Relaxed structures: Fm-3m Rb2PtCl6(111) on P63/mmc InSe(0001)

1 cell of Rb2PtCl6(111) on 3 of InSe(0001), with [1-10] along [1-100]; the film is strained by +0.3% and +0.3% in the plane and +0.0% along its normal. The learned potential PET-MAD placed the film on the substrate, for up to three pairs of terminations. DFT then relaxed up to 6 Å on each side of the interface, with the rest of the substrate held and the rest of the film rigid, and the same atoms of each slab alone.

The interface (24 Cl, 18 In, 4 Pt, 8 Rb and 18 Se atoms), relaxed in r2SCAN+rVV10:
72
Lattice="0 6.9726 0 -6.0385 -3.4863 0 0 0 60.48" pbc="T T F"
Se -6.032 -1.156 7.635
Se -2.006 -1.156 7.635
Se -4.019 2.33 7.635
In -4.02 -2.317 8.904
In -6.033 1.17 8.904
In -2.007 1.17 8.904
In -4.026 -2.324 11.702
In -2.013 1.162 11.702
In 0 4.648 11.702
Se -2.013 -1.162 12.97
Se -4.026 2.324 12.97
Se 0 2.324 12.97
Se -4.026 -2.324 16.099
Se -2.013 1.162 16.099
Se 0 4.648 16.099
In -2.013 -1.162 17.367
In -4.026 2.324 17.367
In 0 2.324 17.367
In -2.013 -1.162 20.158
In -4.026 2.324 20.158
In 0 2.324 20.158
Se -4.026 -2.324 21.425
Se -2.013 1.162 21.425
Se 0 4.648 21.425
Se -2.013 -1.162 24.554
Se -4.026 2.324 24.554
Se 0 2.324 24.554
In -6.035 1.163 25.817
In -2.016 1.164 25.818
In -4.027 4.645 25.818
In -6.005 1.139 28.602
In -2.015 1.2 28.602
In -4.062 4.625 28.602
Se -2.015 5.807 29.799
Se -4.027 2.321 29.906
Se -0.002 2.321 29.882
Cl -5.07 -2.836 33.056
Cl -5.077 0.479 33.062
Cl -1.907 2.301 33.06
Rb -2.005 5.787 33.249
Pt -6.031 -1.183 34.392
Cl -4.138 -1.181 35.766
Cl -0.934 0.659 35.764
Rb -4.019 2.301 35.822
Cl -0.943 3.938 35.769
Rb -6.03 -1.188 38.662
Cl -3.067 0.647 38.734
Cl -5.924 2.302 38.733
Cl -3.062 3.946 38.732
Pt -4.018 2.299 40.081
Cl -4.972 0.648 41.427
Cl -2.112 2.292 41.427
Cl -4.967 3.951 41.427
Rb -2.006 5.783 41.498
Rb -4.017 2.298 44.34
Cl -3.911 -1.185 44.41
Cl -1.049 0.459 44.41
Cl -1.054 4.134 44.412
Pt -2.006 5.785 45.758
Cl -2.954 0.465 47.105
Cl -2.959 4.134 47.104
Cl -0.1 5.778 47.104
Rb -6.031 -1.189 47.175
Rb -2.001 5.786 50.017
Cl -5.082 -2.829 50.113
Cl -5.079 0.454 50.11
Cl -1.888 2.298 50.112
Pt -6.029 -1.186 51.481
Rb -4.02 2.297 52.711
Cl -4.118 -1.189 52.822
Cl -0.95 0.644 52.82
Cl -0.946 3.957 52.82

The strained slab of Fm-3m Rb2PtCl6(111) alone (24 Cl, 4 Pt and 8 Rb atoms), relaxed in r2SCAN+rVV10:
36
Lattice="0 6.9726 0 -6.0385 -3.4863 0 0 0 33.6" pbc="T T F"
Cl -5.071 -2.841 6.925
Cl -5.073 0.47 6.927
Cl -1.902 2.299 6.928
Rb -2.003 5.784 7.017
Pt -6.028 -1.187 8.259
Cl -4.129 -1.188 9.622
Cl -0.937 0.653 9.622
Cl -0.939 3.941 9.624
Rb -4.016 2.295 9.695
Rb -6.03 -1.193 12.545
Cl -3.067 0.643 12.617
Cl -5.924 2.297 12.615
Cl -3.062 3.941 12.615
Pt -4.018 2.294 13.963
Cl -4.972 0.643 15.309
Cl -2.112 2.287 15.31
Cl -4.967 3.947 15.31
Rb -2.006 5.779 15.381
Rb -4.017 2.294 18.223
Cl -3.911 -1.189 18.293
Cl -1.049 0.455 18.292
Cl -1.054 4.129 18.294
Pt -2.006 5.78 19.641
Cl -2.954 0.46 20.987
Cl -2.959 4.13 20.987
Cl -0.1 5.773 20.987
Rb -6.031 -1.194 21.058
Rb -2.001 5.781 23.9
Cl -5.082 -2.834 23.996
Cl -5.079 0.449 23.993
Cl -1.888 2.293 23.995
Pt -6.029 -1.191 25.364
Rb -4.02 2.292 26.594
Cl -4.118 -1.194 26.705
Cl -0.95 0.639 26.703
Cl -0.946 3.952 26.703
